Relaxed crystal structures

TlCu3Se2 (C2/m), relaxed in r2SCAN:
{"group": "C2/m", "cell": {"a": 14.901, "b": 3.908, "c": 8.649, "beta": 110.33}, "sites": [["Tl", "4i", 0.8614, 0, 0.9519], ["Cu", "4i", 0.057, 0, 0.4111], ["Cu", "4i", 0.5805, 0, 0.6246], ["Cu", "4i", 0.6873, 0, 0.4528], ["Se", "4i", 0.1925, 0, 0.674], ["Se", "4i", 0.5268, 0, 0.226]]}

TlCu4Se3 (P4/mmm), relaxed in r2SCAN:
{"group": "P4/mmm", "cell": {"a": 3.904, "c": 10.188}, "sites": [["Tl", "1a", 0, 0, 0], ["Cu", "4i", 0, 0.5, 0.3396], ["Se", "1b", 0, 0, 0.5], ["Se", "2h", 0.5, 0.5, 0.2002]]}

TlCuSc2Se4 (R3m), relaxed in r2SCAN:
{"group": "R3m", "cell": {"a": 3.934, "c": 42.159}, "sites": [["Tl", "3a", 0, 0, 0], ["Cu", "3a", 0, 0, 0.1801], ["Sc", "3a", 0, 0, 0.4233], ["Sc", "3a", 0, 0, 0.572], ["Se", "3a", 0, 0, 0.7196], ["Se", "3a", 0, 0, 0.1238], ["Se", "3a", 0, 0, 0.8673], ["Se", "3a", 0, 0, 0.2733]]}

TlY2CuSe4 (R3m), relaxed in r2SCAN:
{"group": "R3m", "cell": {"a": 4.119, "c": 42.626}, "sites": [["Tl", "3a", 0, 0, 0], ["Cu", "3a", 0, 0, 0.1817], ["Y", "3a", 0, 0, 0.4232], ["Y", "3a", 0, 0, 0.5723], ["Se", "3a", 0, 0, 0.7175], ["Se", "3a", 0, 0, 0.1254], ["Se", "3a", 0, 0, 0.8655], ["Se", "3a", 0, 0, 0.2753]]}

TlCuSc2Se4 (R3m), relaxed in r2SCAN:
{"group": "R3m", "cell": {"a": 3.919, "c": 42.851}, "sites": [["Tl", "3a", 0, 0, 0], ["Cu", "3a", 0, 0, 0.1771], ["Sc", "3a", 0, 0, 0.7553], ["Sc", "3a", 0, 0, 0.2406], ["Se", "3a", 0, 0, 0.3854], ["Se", "3a", 0, 0, 0.1221], ["Se", "3a", 0, 0, 0.8678], ["Se", "3a", 0, 0, 0.6074]]}

TlCuIn2Se4 (R3m), relaxed in r2SCAN:
{"group": "R3m", "cell": {"a": 3.993, "c": 43.14}, "sites": [["Tl", "3a", 0, 0, 0], ["Cu", "3a", 0, 0, 0.1752], ["In", "3a", 0, 0, 0.4213], ["In", "3a", 0, 0, 0.5735], ["Se", "3a", 0, 0, 0.717], ["Se", "3a", 0, 0, 0.1212], ["Se", "3a", 0, 0, 0.8659], ["Se", "3a", 0, 0, 0.2738]]}

TlCuIn2Se4 (R3m), relaxed in r2SCAN:
{"group": "R3m", "cell": {"a": 4.046, "c": 42.425}, "sites": [["Tl", "3a", 0, 0, 0], ["Cu", "3a", 0, 0, 0.1776], ["In", "3a", 0, 0, 0.7548], ["In", "3a", 0, 0, 0.2391], ["Se", "3a", 0, 0, 0.3832], ["Se", "3a", 0, 0, 0.1209], ["Se", "3a", 0, 0, 0.8625], ["Se", "3a", 0, 0, 0.6049]]}

TlCuZr2Se4 (R3m), relaxed in r2SCAN:
{"group": "R3m", "cell": {"a": 3.789, "c": 46.263}, "sites": [["Tl", "3a", 0, 0, 0], ["Cu", "3a", 0, 0, 0.1797], ["Zr", "3a", 0, 0, 0.4274], ["Zr", "3a", 0, 0, 0.5711], ["Se", "3a", 0, 0, 0.7259], ["Se", "3a", 0, 0, 0.1287], ["Se", "3a", 0, 0, 0.8671], ["Se", "3a", 0, 0, 0.2721]]}

TlBi2CuSe4 (R3m), relaxed in r2SCAN:
{"group": "R3m", "cell": {"a": 4.189, "c": 43.427}, "sites": [["Tl", "3a", 0, 0, 0], ["Cu", "3a", 0, 0, 0.1784], ["Bi", "3a", 0, 0, 0.4202], ["Bi", "3a", 0, 0, 0.5712], ["Se", "3a", 0, 0, 0.7119], ["Se", "3a", 0, 0, 0.1231], ["Se", "3a", 0, 0, 0.8605], ["Se", "3a", 0, 0, 0.2743]]}

TlCuSb2Se4 (R3m), relaxed in r2SCAN:
{"group": "R3m", "cell": {"a": 4.109, "c": 43.298}, "sites": [["Tl", "3a", 0, 0, 0], ["Cu", "3a", 0, 0, 0.1771], ["Sb", "3a", 0, 0, 0.4198], ["Sb", "3a", 0, 0, 0.5705], ["Se", "3a", 0, 0, 0.7125], ["Se", "3a", 0, 0, 0.1218], ["Se", "3a", 0, 0, 0.8605], ["Se", "3a", 0, 0, 0.2724]]}

TlCuSc2Se4 (R3m), relaxed in r2SCANh:
{"group": "R3m", "cell": {"a": 3.933, "c": 42.179}, "sites": [["Tl", "3a", 0, 0, 0], ["Cu", "3a", 0, 0, 0.1796], ["Sc", "3a", 0, 0, 0.423], ["Sc", "3a", 0, 0, 0.5721], ["Se", "3a", 0, 0, 0.7194], ["Se", "3a", 0, 0, 0.1234], ["Se", "3a", 0, 0, 0.8677], ["Se", "3a", 0, 0, 0.2733]]}
